Relaxed structures from a DFT study of the coincidence interface of Cu(111) with Ti(0001)

They can include metastable forms and reference structures, such as a clean host or a free molecule. Learned potentials proposed many of the starting structures, and made any amorphous part.

A slab (Cu84Ti36, net moment 9.9 μB), relaxed in r2SCAN with the first 21 atoms held:
120
Lattice="7.5846 4.379 0 -7.5846 4.379 0 0 0 34.6918" pbc="T T F"
Ti -0.796 1.485 13.391
Ti -3.324 2.944 13.392
Ti 1.732 2.944 13.392
Ti -5.852 4.404 13.407
Ti -0.796 4.404 13.407
Ti 4.26 4.404 13.407
Ti -3.324 5.863 13.391
Ti 1.732 5.863 13.391
Ti -0.796 7.323 13.392
Cu -2.06 2.221 15.638
Cu 0.474 2.211 15.638
Cu 2.997 2.221 15.638
Cu -3.33 4.401 15.638
Cu 1.726 4.401 15.638
Cu 6.783 4.401 15.638
Cu -2.054 6.59 15.638
Cu 0.468 6.6 15.638
Cu 3.002 6.59 15.638
Cu -5.852 4.404 15.846
Cu -0.796 4.404 15.846
Cu 4.26 4.404 15.846
Ti 0.043 0.024 6.521
Ti -2.48 1.488 6.521
Ti 2.576 1.488 6.521
Ti -5.007 2.941 6.521
Ti 0.049 2.941 6.521
Ti -2.485 4.403 6.521
Ti 2.571 4.403 6.521
Ti 0.048 5.867 6.521
Ti -2.479 7.32 6.521
Ti -0.796 1.485 8.719
Ti -3.324 2.944 8.72
Ti 1.732 2.944 8.72
Ti -5.852 4.404 8.713
Ti -0.796 4.404 8.713
Ti 4.26 4.404 8.713
Ti -3.324 5.863 8.719
Ti 1.732 5.863 8.719
Ti -0.796 7.323 8.72
Ti -2.491 1.469 11.167
Ti -5.019 2.961 11.167
Ti 0.038 2.961 11.167
Ti 5.094 2.961 11.167
Ti -7.519 4.403 11.167
Ti -2.463 4.403 11.167
Ti 2.594 4.403 11.167
Ti -5.019 5.847 11.167
Ti 0.037 5.847 11.167
Cu -0.796 1.485 17.76
Cu 1.733 1.503 17.802
Cu -4.572 3.664 17.802
Cu -2.077 3.665 17.802
Cu 0.484 3.664 17.802
Cu 2.98 3.665 17.802
Cu 5.541 3.664 17.802
Cu -3.324 5.863 17.76
Cu -0.796 5.882 17.802
Cu 1.732 5.863 17.76
Cu 4.261 5.882 17.802
Cu 0.452 8.044 17.802
Cu 0.466 0.756 19.847
Cu -0.796 2.942 19.847
Cu 4.261 2.942 19.847
Cu -4.586 5.135 19.847
Cu -2.062 5.135 19.847
Cu 0.47 5.135 19.847
Cu 2.994 5.135 19.847
Cu 5.527 5.135 19.847
Cu 1.732 7.321 19.847
Cu -3.324 2.944 19.866
Cu 1.732 2.944 19.866
Cu -0.796 7.323 19.866
Cu -2.059 2.214 21.916
Cu 0.467 2.213 21.916
Cu 2.998 2.214 21.916
Cu -5.852 4.404 21.912
Cu -3.324 4.405 21.916
Cu -0.796 4.404 21.912
Cu 1.732 4.405 21.916
Cu 4.26 4.404 21.912
Cu 6.789 4.405 21.916
Cu -2.061 6.592 21.916
Cu 0.47 6.593 21.916
Cu 2.995 6.592 21.916
Cu -0.796 1.485 23.978
Cu 1.732 1.484 23.976
Cu -4.588 3.674 23.976
Cu -2.06 3.674 23.976
Cu 0.468 3.674 23.976
Cu 2.997 3.674 23.976
Cu 5.524 3.674 23.976
Cu -3.324 5.863 23.978
Cu -0.796 5.863 23.976
Cu 1.732 5.863 23.978
Cu 4.26 5.863 23.976
Cu 0.468 8.053 23.976
Cu 0.468 0.755 26.033
Cu -3.324 2.944 26.032
Cu -0.796 2.944 26.033
Cu 1.732 2.944 26.032
Cu 4.261 2.944 26.033
Cu -4.588 5.134 26.033
Cu -2.06 5.133 26.033
Cu 0.468 5.134 26.033
Cu 2.996 5.133 26.033
Cu 5.524 5.134 26.033
Cu -0.796 7.323 26.032
Cu 1.732 7.323 26.033
Cu -2.06 2.214 28.073
Cu 0.468 2.214 28.073
Cu 2.996 2.214 28.073
Cu -5.852 4.404 28.074
Cu -3.324 4.404 28.073
Cu -0.796 4.404 28.074
Cu 1.732 4.404 28.073
Cu 4.26 4.404 28.074
Cu 6.789 4.404 28.073
Cu -2.06 6.593 28.073
Cu 0.468 6.593 28.073
Cu 2.996 6.593 28.073

A slab (Cu84Ti36), relaxed in r2SCAN with the first 21 atoms held:
120
Lattice="7.5846 4.379 0 -7.5846 4.379 0 0 0 34.8285" pbc="T T F"
Ti -0.795 1.485 15.676
Ti -3.324 2.944 15.677
Ti 1.733 2.944 15.677
Ti -5.852 4.404 15.692
Ti -0.795 4.404 15.692
Ti 4.261 4.404 15.692
Ti -3.324 5.864 15.676
Ti 1.733 5.864 15.676
Ti -0.795 7.323 15.677
Cu -2.059 2.221 17.923
Cu 0.474 2.211 17.923
Cu 2.997 2.221 17.923
Cu -3.329 4.401 17.923
Cu 1.727 4.401 17.923
Cu 6.783 4.401 17.923
Cu -2.054 6.59 17.923
Cu 0.469 6.6 17.923
Cu 3.002 6.59 17.923
Cu -5.852 4.404 18.131
Cu -0.795 4.404 18.131
Cu 4.261 4.404 18.131
Cu -2.477 1.494 6.109
Cu 2.58 1.494 6.109
Cu 0.052 5.873 6.109
Cu 0.044 1.494 6.711
Cu -6.264 3.691 6.714
Cu -3.736 3.677 6.711
Cu -1.208 3.691 6.714
Cu 1.32 3.677 6.711
Cu 3.848 3.691 6.714
Cu -2.484 5.873 6.711
Cu 2.572 5.873 6.711
Cu -1.208 8.056 6.711
Ti -2.474 1.496 8.517
Ti 2.582 1.496 8.517
Ti 0.054 5.875 8.517
Ti 0.048 0.035 8.898
Ti -5.002 2.95 8.898
Ti 0.055 2.95 8.898
Ti 5.111 2.95 8.898
Ti -2.48 4.414 8.898
Ti 2.576 4.414 8.898
Ti -0.873 1.492 11.047
Ti -3.281 2.882 11.048
Ti 1.776 2.882 11.048
Ti -5.809 4.479 11.042
Ti -0.753 4.479 11.042
Ti 4.304 4.48 11.042
Ti -3.401 5.871 11.047
Ti 1.656 5.871 11.047
Ti -0.752 7.261 11.048
Ti -5.017 2.964 13.445
Ti 0.039 2.964 13.445
Ti 5.095 2.964 13.445
Ti -7.517 4.406 13.445
Ti -2.461 4.406 13.445
Ti 2.596 4.406 13.445
Ti -2.49 1.471 13.451
Ti -5.018 5.849 13.451
Ti 0.038 5.849 13.451
Cu -0.795 1.485 20.042
Cu -3.324 5.864 20.042
Cu 1.733 5.864 20.042
Cu 1.733 1.504 20.084
Cu -4.571 3.664 20.084
Cu -2.076 3.665 20.084
Cu 0.486 3.664 20.084
Cu 2.98 3.665 20.084
Cu 5.542 3.664 20.084
Cu -0.796 5.883 20.084
Cu 4.261 5.883 20.084
Cu 0.452 8.044 20.084
Cu 0.467 0.756 22.132
Cu -0.795 2.942 22.132
Cu 4.261 2.942 22.132
Cu -4.586 5.135 22.132
Cu -2.062 5.135 22.132
Cu 0.471 5.135 22.132
Cu 2.995 5.135 22.132
Cu 5.527 5.135 22.132
Cu 1.733 7.321 22.132
Cu -3.324 2.944 22.151
Cu 1.733 2.944 22.151
Cu -0.795 7.323 22.151
Cu -2.058 2.214 24.197
Cu 0.467 2.214 24.197
Cu 2.998 2.214 24.197
Cu -5.852 4.404 24.193
Cu -3.324 4.406 24.197
Cu -0.795 4.404 24.193
Cu 1.733 4.406 24.197
Cu 4.261 4.404 24.193
Cu 6.789 4.406 24.197
Cu -2.061 6.593 24.197
Cu 0.47 6.593 24.197
Cu 2.995 6.593 24.197
Cu -0.795 1.485 26.254
Cu 1.733 1.484 26.252
Cu -4.588 3.675 26.252
Cu -2.059 3.674 26.252
Cu 0.468 3.675 26.252
Cu 2.998 3.674 26.252
Cu 5.525 3.675 26.252
Cu -3.324 5.864 26.254
Cu -0.796 5.863 26.252
Cu 1.733 5.864 26.254
Cu 4.261 5.863 26.252
Cu 0.469 8.053 26.252
Cu 0.468 0.755 28.292
Cu -3.324 2.945 28.292
Cu -0.795 2.944 28.292
Cu 1.733 2.945 28.292
Cu 4.261 2.944 28.292
Cu -4.588 5.134 28.292
Cu -2.06 5.134 28.292
Cu 0.469 5.134 28.292
Cu 2.997 5.134 28.292
Cu 5.525 5.134 28.292
Cu -0.795 7.323 28.292
Cu 1.733 7.323 28.292
